Relaxed surfaces of PdAu3 (I4/mmm)

Miller indices refer to the conventional cell with roughly a = 4.1 Å, c = 8.0 Å. A slab's termination, or an adsorbate's site, needn't be the most stable one. Unless it was free, the lattice is the bulk crystal's, which may come from another functional.

A (112) slab (12 Au and 4 Pd atoms), relaxed in RPBE:
16
Lattice="5.0079 0 0 0 5.9303 0 0 0 21.4486" pbc="T T F"
Au 1.703 0 7.115
Au 4.228 1.492 7.103
Au 4.228 4.438 7.103
Pd 1.726 2.965 7.209
Pd 5.003 0 9.514
Au 2.504 1.481 9.536
Au 4.993 2.965 9.54
Au 2.504 4.449 9.536
Au 3.268 0 11.908
Au 0.748 1.484 11.912
Pd 3.257 2.965 11.934
Au 0.748 4.447 11.912
Pd 1.526 0 14.24
Au 4.032 1.473 14.345
Au 1.549 2.965 14.334
Au 4.032 4.457 14.345

A (112) slab with OH added as an adsorbate (24 Au, 1 H, 1 O and 8 Pd atoms), relaxed in RPBE with the first 16 atoms held:
34
Lattice="5.0079 5.9303 0 -5.0079 5.9303 0 0 0 21.4486" pbc="T T F"
Au -0.78 1.492 5.853
Au -0.78 4.438 5.853
Au -3.304 5.93 5.865
Au 1.703 5.93 5.865
Au -0.78 7.422 5.853
Au -0.78 10.368 5.853
Pd 1.726 2.965 5.959
Pd 1.726 8.895 5.959
Au -0.015 2.965 8.29
Au -2.504 4.449 8.286
Au 2.504 4.449 8.286
Pd -0.005 5.93 8.264
Pd 5.003 5.93 8.264
Au -2.504 7.412 8.286
Au 2.504 7.412 8.286
Au -0.015 8.895 8.29
Au 3.283 5.919 10.629
Au 0.768 7.411 10.629
Au 0.769 1.49 10.669
Pd -1.746 2.977 10.659
Au 0.772 4.41 10.688
Au -1.731 5.933 10.651
Pd -1.731 8.899 10.679
Au 0.777 10.407 10.692
Au -1.047 1.479 13.018
Pd 1.533 5.911 12.962
Au -0.894 7.409 13.023
Au -1.003 4.475 13.075
Pd -3.532 5.93 13.062
Au 1.548 8.901 13.076
Au -0.998 10.367 13.077
Au 1.511 3.004 13.158
O -3.378 7.232 14.795
H 0.778 1.278 15.267

A (112) slab with OH added as an adsorbate (24 Au, 1 H, 1 O and 8 Pd atoms), relaxed in RPBE with the first 16 atoms held:
34
Lattice="5.0079 5.9303 0 -5.0079 5.9303 0 0 0 21.4486" pbc="T T F"
Au -0.78 1.492 5.853
Au -0.78 4.438 5.853
Au -3.304 5.93 5.865
Au 1.703 5.93 5.865
Au -0.78 7.422 5.853
Au -0.78 10.368 5.853
Pd 1.726 2.965 5.959
Pd 1.726 8.895 5.959
Au -0.015 2.965 8.29
Au -2.504 4.449 8.286
Au 2.504 4.449 8.286
Pd -0.005 5.93 8.264
Pd 5.003 5.93 8.264
Au -2.504 7.412 8.286
Au 2.504 7.412 8.286
Au -0.015 8.895 8.29
Au 0.763 4.448 10.636
Au 0.763 7.412 10.636
Au 0.747 1.469 10.66
Pd -1.733 2.967 10.692
Au -1.738 5.93 10.653
Au 3.289 5.93 10.681
Pd -1.733 8.894 10.692
Au 0.747 10.391 10.66
Au 1.529 2.948 13.04
Pd -3.346 5.93 12.979
Pd 1.542 5.93 12.954
Au 1.529 8.912 13.04
Au -1.045 1.655 13.108
Au -0.919 4.496 13.099
Au -0.919 7.363 13.099
Au -1.046 10.205 13.109
O 4.892 5.929 14.442
H 4.894 5.93 15.415

A (112) slab with OH added as an adsorbate (24 Au, 1 H, 1 O and 8 Pd atoms), relaxed in RPBE with the first 16 atoms held:
34
Lattice="5.0079 5.9303 0 -5.0079 5.9303 0 0 0 21.4486" pbc="T T F"
Au -0.78 1.492 5.853
Au -0.78 4.438 5.853
Au -3.304 5.93 5.865
Au 1.703 5.93 5.865
Au -0.78 7.422 5.853
Au -0.78 10.368 5.853
Pd 1.726 2.965 5.959
Pd 1.726 8.895 5.959
Au -0.015 2.965 8.29
Au -2.504 4.449 8.286
Au 2.504 4.449 8.286
Pd -0.005 5.93 8.264
Pd 5.003 5.93 8.264
Au -2.504 7.412 8.286
Au 2.504 7.412 8.286
Au -0.015 8.895 8.29
Au 0.769 1.486 10.637
Au 0.758 4.45 10.65
Au 3.288 5.93 10.626
Au 0.758 7.41 10.65
Au 0.769 10.375 10.637
Pd -1.714 2.988 10.719
Au -1.717 5.93 10.683
Pd -1.714 8.873 10.719
Pd -3.526 5.93 12.943
Pd 1.601 5.93 12.926
Au -0.965 1.455 13.083
Au 1.535 2.973 13.051
Au -1 4.351 13.137
Au -1 7.509 13.137
Au 1.535 8.888 13.051
Au -0.965 10.406 13.083
O -0.91 5.93 14.795
H -0.031 5.93 15.218

A (112) slab with O2H added as an adsorbate (24 Au, 1 H, 2 O and 8 Pd atoms), relaxed in RPBE with the first 16 atoms held:
35
Lattice="5.0079 5.9303 0 -5.0079 5.9303 0 0 0 21.4486" pbc="T T F"
Au -0.78 1.492 5.853
Au -0.78 4.438 5.853
Au -3.304 5.93 5.865
Au 1.703 5.93 5.865
Au -0.78 7.422 5.853
Au -0.78 10.368 5.853
Pd 1.726 2.965 5.959
Pd 1.726 8.895 5.959
Au -0.015 2.965 8.29
Au -2.504 4.449 8.286
Au 2.504 4.449 8.286
Pd -0.005 5.93 8.264
Pd 5.003 5.93 8.264
Au -2.504 7.412 8.286
Au 2.504 7.412 8.286
Au -0.015 8.895 8.29
Au 0.759 1.487 10.637
Au -1.722 5.932 10.642
Au 0.756 10.376 10.642
Pd -1.733 2.969 10.667
Au 0.776 4.471 10.679
Au 3.263 5.931 10.676
Au 0.778 7.389 10.69
Pd -1.73 8.894 10.668
Pd -3.462 5.937 12.958
Au -0.942 1.488 13.065
Au 1.572 2.949 13.056
Au -0.962 4.452 13.068
Au -0.965 7.419 13.072
Au 1.573 8.926 13.058
Au -0.947 10.384 13.076
Pd 1.537 5.938 13.195
O 1.492 5.723 15.222
O 1.676 6.943 15.94
H 2.637 6.922 16.135
